Relaxed structures from a DFT study of the aqueous cleavage of the Si-N bond of Si(NHSiH3)(NH2)2-NH2 (a cluster model of silicon nitride) by OH⁻; 3 further explicit waters

They can include metastable forms and fragments. Learned potentials proposed many of the starting structures.

The reactants' complex (17 H, 4 N, 4 O and 2 Si atoms, charge -1, singlet), relaxed in B3LYP-D4 in a continuum of water:
27
pbc="F F F"
N -0.041 -2.223 0.438
Si 0.981 -0.862 0.772
N 1.918 -0.676 -0.671
N -0.107 0.407 1.174
Si 0.252 1.897 1.959
N 2.127 -0.848 2.052
O -1.712 0.844 -2.252
O -2.923 0.61 0.007
O -1.25 -1.78 -2.182
O 0.801 1.655 -2.062
H -0.803 -2.404 1.092
H 0.419 -3.107 0.214
H 1.765 -1.319 -1.446
H 2.906 -0.443 -0.596
H -1.05 0.365 0.767
H -0.913 2.803 1.789
H 1.457 2.564 1.394
H 0.502 1.741 3.418
H 3 -1.366 1.967
H 1.818 -0.823 3.021
H -2.244 1.131 -3.008
H -2.491 0.756 -0.912
H -3.149 1.496 0.325
H -1.433 -0.793 -2.239
H -0.871 -1.913 -1.283
H -0.163 1.383 -2.168
H 1.206 0.905 -1.57

The products' complex (17 H, 4 N, 4 O and 2 Si atoms, charge -1, singlet), relaxed in B3LYP-D4 in a continuum of water:
27
pbc="F F F"
N -1.701 0.025 1.558
Si -1.102 -0.861 0.164
N -2.215 -1.931 -0.631
N -0.886 0.398 -1.02
Si -0.915 0.257 -2.734
N 2.076 1.861 0.043
O 0.193 -1.685 0.613
O 1.45 -0.895 2.81
O 0.423 1.774 2.296
O 2.362 -1.216 -0.778
H -2.568 0.546 1.419
H -1.798 -0.523 2.414
H -2.291 -2.886 -0.286
H -3.137 -1.587 -0.896
H -0.517 1.279 -0.666
H -0.389 1.522 -3.314
H -2.282 0.041 -3.282
H -0.076 -0.865 -3.241
H 1.71 2.396 -0.748
H 2.215 0.899 -0.287
H 1.505 -1.404 -0.27
H 0.972 -1.225 1.988
H 1.22 0.056 2.817
H 0.993 1.837 1.477
H -0.359 1.224 2.021
H 2.113 -1.281 -1.712
H 3.003 2.243 0.247

An intermediate (17 H, 4 N, 4 O and 2 Si atoms, charge -1, singlet), relaxed in B3LYP-D4 in a continuum of water:
27
pbc="F F F"
N -0.406 -1.131 0.975
Si 0.151 0.431 0.31
N 1.799 -0.343 -0.107
N -0.13 0.802 -1.393
Si -1.436 1.709 -2.029
N 0.866 1.638 1.41
O 1.156 0.327 3.831
O -1.504 -2.5 -1.145
O -1.473 1.162 0.709
O 1.361 -2.472 -1.755
H -1.096 -1.084 1.723
H 0.315 -1.801 1.239
H 2.311 -0.66 0.72
H 2.43 0.307 -0.583
H 0.56 0.479 -2.067
H -1.219 1.811 -3.505
H -2.781 1.089 -1.858
H -1.543 3.109 -1.532
H 0.3 2.461 1.612
H 1.818 1.933 1.195
H 1.042 0.801 2.949
H -1.882 -1.835 -1.739
H -1.156 -1.969 -0.358
H 0.395 -2.592 -1.674
H -2.21 0.562 0.536
H 1.552 -1.682 -1.141
H 0.78 -0.552 3.678

An intermediate (17 H, 4 N, 4 O and 2 Si atoms, charge -1, singlet), relaxed in B3LYP-D4 in a continuum of water:
27
pbc="F F F"
N -1.847 1.11 -1.76
Si -0.317 0.756 -1.009
N 0.701 1.997 -0.27
N 0.131 -0.916 -0.722
Si 0.885 -1.958 -1.855
N -1.316 0.686 0.778
O 0.505 0.815 -2.566
O -0.681 -2.562 2.021
O 0.365 -0.357 2.839
O 2.448 0.655 1.559
H -2.667 1.405 -1.239
H -1.86 1.478 -2.706
H 0.309 2.571 0.475
H 1.185 2.612 -0.923
H -0.126 -1.368 0.156
H 2.254 -1.535 -2.265
H 0.116 -2.173 -3.112
H 1.026 -3.293 -1.205
H -0.711 0.383 1.577
H -1.727 1.588 1.034
H 1.468 0.869 -2.507
H -0.289 -1.69 2.396
H -2.093 0.021 0.734
H -1.612 -2.363 1.85
H 0.2 -0.12 3.762
H 1.705 0.264 2.113
H 1.947 1.125 0.846
